Relaxed surfaces of CoPd5 (Cmmm)

Miller indices refer to the conventional cell with roughly a = 3.9 Å, b = 11.7 Å, c = 3.9 Å. A slab's termination, or an adsorbate's site, needn't be the most stable one. Unless it was free, the lattice is the bulk crystal's, which may come from another functional.

A (131) slab (5 Co and 25 Pd atoms, net moment 20 μB), relaxed in r2SCAN:
30
Lattice="5.478 0 0 -1.3936 7.1015 0 0 0 23.2779" pbc="T T F"
Pd -0.02 1.56 7.168
Pd 1.356 3.927 7.164
Pd 4.069 3.901 7.158
Pd -0.037 6.368 7.195
Pd 2.713 6.355 7.187
Co 2.728 1.6 7.305
Co 0.008 0.027 9.335
Pd 1.357 2.351 9.397
Pd 4.107 2.36 9.411
Pd -0.013 4.767 9.436
Pd 2.724 4.774 9.437
Pd 1.342 7.097 9.407
Pd 1.376 0.75 11.605
Pd 4.123 0.728 11.583
Co 1.361 5.517 11.639
Pd 4.1 5.517 11.639
Pd -0.007 3.204 11.695
Pd 2.741 3.183 11.672
Pd -0.001 6.26 13.841
Pd 2.736 6.267 13.842
Pd 0.009 1.573 13.866
Pd 2.76 1.581 13.881
Pd 1.381 3.937 13.871
Co 4.108 3.905 13.943
Co 1.389 2.332 15.973
Pd 0.048 0.032 16.12
Pd 2.76 0.006 16.113
Pd 4.136 2.372 16.11
Pd 0.01 4.679 16.091
Pd 2.76 4.666 16.083

A (010) slab (2 Co and 10 Pd atoms, net moment 7.7 μB), relaxed in r2SCAN:
12
Lattice="3.8621 0 0 0 3.8849 0 0 0 23.8802" pbc="T T F"
Pd 1.931 0 7.186
Pd 0 1.942 7.169
Co 0 0 8.993
Pd 1.931 1.942 9.049
Pd 1.931 0 10.916
Pd 0 1.942 10.944
Pd 1.931 1.942 12.936
Pd 0 0 12.964
Pd 0 1.942 14.831
Co 1.931 0 14.887
Pd 0 0 16.695
Pd 1.931 1.942 16.711

A (001) slab (3 Co and 15 Pd atoms, net moment 11.7 μB), relaxed in r2SCAN with the first 6 atoms held:
18
Lattice="3.8621 0 0 -1.9311 5.7924 0 0 0 23.9922" pbc="T T F"
Co 0 0 11.025
Pd 1.931 1.877 11.025
Pd 0 3.915 11.025
Pd 1.931 0 12.967
Pd 0 1.904 12.967
Pd 1.931 3.889 12.967
Pd 1.931 1.806 7.112
Pd 0 3.986 7.112
Co 0 0 7.306
Pd 1.931 0 9.1
Pd 0 1.925 9.071
Pd 1.931 3.868 9.071
Pd 1.931 1.899 14.897
Pd 0 3.893 14.897
Co 0 0 14.961
Pd 1.931 0 16.801
Pd 0 1.893 16.808
Pd 1.931 3.899 16.808

A (151) slab (6 Co and 30 Pd atoms, net moment 23.7 μB), relaxed in r2SCAN:
36
Lattice="5.478 0 0 1.3292 8.9687 0 0 0 24.2628" pbc="T T F"
Pd 2.677 8.877 7.244
Pd 5.417 8.888 7.231
Pd 5.459 2.127 7.724
Co 2.725 2.092 7.886
Pd 1.366 4.357 8.304
Pd 4.07 4.361 8.282
Pd 2.719 6.665 8.841
Pd 5.448 6.689 8.856
Co 0.005 0.029 9.439
Pd 4.058 8.925 9.518
Pd 1.354 2.273 10.074
Pd 4.103 2.29 10.082
Pd 2.725 4.626 10.713
Pd 5.458 4.627 10.709
Pd 1.353 6.887 11.197
Co 4.089 6.859 11.227
Pd 1.375 0.177 11.807
Pd 4.128 0.162 11.774
Pd 2.742 2.518 12.456
Pd 5.466 2.533 12.489
Co 1.357 4.805 13.036
Pd 4.093 4.777 13.066
Pd 2.721 7.038 13.55
Pd 5.466 7.038 13.553
Pd 2.763 0.423 14.189
Pd 5.491 0.405 14.181
Pd 1.388 2.739 14.745
Co 4.111 2.666 14.824
Pd 2.727 4.999 15.422
Pd 5.476 4.976 15.407
Pd 1.375 7.304 15.981
Pd 4.08 7.307 15.958
Co 1.392 0.604 16.377
Pd 4.136 0.569 16.539
Pd 2.769 2.787 17.019
Pd 5.506 2.776 17.032
